Relaxed surfaces of SrSmAlO4 (Cmcm)

Miller indices refer to the conventional cell with roughly a = 5.2 Å, b = 12.3 Å, c = 5.2 Å. A slab's termination, or an adsorbate's site, needn't be the most stable one. Unless it was free, the lattice is the bulk crystal's, which may come from another functional.

A (010) slab (4 Al, 16 O, 4 Sm and 4 Sr atoms), relaxed in r2SCAN:
28
Lattice="5.2367 0 0 0 5.2403 0 0 0 25.9185" pbc="T T F"
O 2.618 3.93 7.847
O 0 1.31 7.891
Sr 2.618 1.31 7.945
Sm 0 3.93 8.275
Al 2.618 3.93 9.766
Al 0 1.31 9.852
O 1.316 2.636 9.859
O 3.92 2.636 9.859
O 1.316 5.225 9.859
O 3.92 5.225 9.859
Sm 2.618 1.31 11.558
Sr 0 3.93 11.708
O 0 1.31 11.791
O 2.618 3.93 12.03
O 2.618 1.31 13.888
O 0 3.93 14.128
Sr 0 1.31 14.21
Sm 2.618 3.93 14.361
O 1.316 0.015 16.06
O 3.92 0.015 16.06
O 1.316 2.605 16.06
O 3.92 2.605 16.06
Al 0 3.93 16.066
Al 2.618 1.31 16.152
Sm 0 1.31 17.643
O 0 3.93 18.027
Sr 2.618 3.93 17.973
O 2.618 1.31 18.071

A (001) slab (4 Al, 16 O, 4 Sm and 4 Sr atoms), relaxed in r2SCAN:
28
Lattice="5.2367 0 0 -2.6183 6.1892 0 0 0 25.9406" pbc="T T F"
O 1.582 3.263 7.976
Sr 2.586 1.258 8.863
O -0.278 4.98 8.951
Al 0.17 3.153 9.089
O -0.011 1.11 9.173
Sm 2.642 4.86 9.166
O 3.83 3.061 10.173
O 1.228 3.188 10.529
O 2.556 1.145 11.622
Sm 0.007 1.402 11.611
O 2.627 5.242 11.629
Al 2.628 3.024 11.657
Sr -0.025 4.937 11.685
O -1.215 3.066 12.846
O 1.403 3.124 13.095
O 0.008 0.947 14.312
Sr 2.593 1.252 14.256
Al 0.01 3.165 14.284
Sm 2.625 4.787 14.33
O -0.063 5.044 14.318
O 3.846 3.002 15.412
O 1.212 3.128 15.767
Sm 0.023 1.329 16.775
O 2.608 5.079 16.768
Al 2.789 3.036 16.852
O 2.34 1.209 16.989
Sr -0.032 4.931 17.078
O -1.037 2.926 17.965

A (010) slab (12 Al, 48 O, 12 Sm and 12 Sr atoms), relaxed in r2SCAN:
84
Lattice="7.4084 0 0 -3.6965 11.1125 0 0 0 25.9185" pbc="T T F"
O 4.556 1.062 7.816
O 0.855 4.766 7.816
O 4.561 8.47 7.816
O 0.826 0.771 7.857
Sr -0.905 2.776 7.924
O 4.533 4.475 7.857
Sr 2.802 6.48 7.924
O 0.831 8.179 7.857
Sr -0.9 10.184 7.924
Sm 2.916 2.788 8.233
Sm -0.786 6.492 8.233
Sm 2.921 10.196 8.233
Al 4.636 0.916 9.738
O 0.963 2.786 9.729
Al 0.934 4.62 9.738
O 4.67 6.49 9.729
Al -2.767 8.324 9.738
O 0.968 10.194 9.729
Al 0.937 0.928 9.831
O 2.792 0.909 9.82
O 6.465 0.932 9.845
O -0.91 4.613 9.82
O 2.763 4.636 9.845
Al 4.644 4.632 9.831
O -0.938 8.34 9.845
Al 0.942 8.336 9.831
O 2.797 8.317 9.82
O 4.633 2.755 9.923
O 0.931 6.459 9.923
O -2.771 10.164 9.923
Sm -0.863 2.773 11.534
Sm 2.843 6.478 11.534
Sm -0.858 10.182 11.534
Sr 2.781 2.774 11.679
Sr -0.92 6.479 11.679
Sr 2.786 10.183 11.679
O 0.896 1.015 11.765
O 4.602 4.719 11.765
O 0.901 8.423 11.765
O 4.537 0.804 12.005
O 0.835 4.509 12.005
O 4.542 8.213 12.005
O 6.39 2.656 13.861
O 2.688 6.361 13.861
O -1.013 10.065 13.861
O 2.749 2.867 14.102
O -0.953 6.571 14.102
O 2.754 10.275 14.102
Sr 0.928 0.922 14.188
Sr 4.635 4.627 14.188
Sr 0.933 8.331 14.188
Sm 4.692 0.921 14.333
Sm 0.99 4.626 14.333
Sm -2.712 8.33 14.333
O 2.779 0.903 15.944
O -0.922 4.607 15.944
O 2.784 8.312 15.944
O 0.91 2.784 16.022
Al 2.791 2.78 16.035
O 4.645 2.761 16.046
Al -0.911 6.484 16.035
O 0.944 6.465 16.046
O 4.617 6.488 16.022
O -2.758 10.169 16.046
O 0.915 10.192 16.022
Al 2.796 10.188 16.035
O 6.518 0.934 16.138
Al -0.919 2.768 16.128
O 2.816 4.638 16.138
Al 2.788 6.472 16.128
O -0.885 8.342 16.138
Al -0.914 10.177 16.128
Sm 1.063 0.936 17.634
Sm 4.769 4.64 17.634
Sm 1.068 8.344 17.634
Sr 4.65 0.924 17.943
Sr 0.949 4.628 17.943
Sr -2.753 8.332 17.943
O 2.679 2.623 18.01
O -1.022 6.327 18.01
O 2.684 10.032 18.01
O 6.41 2.914 18.051
O 2.708 6.618 18.051
O -0.994 10.323 18.051
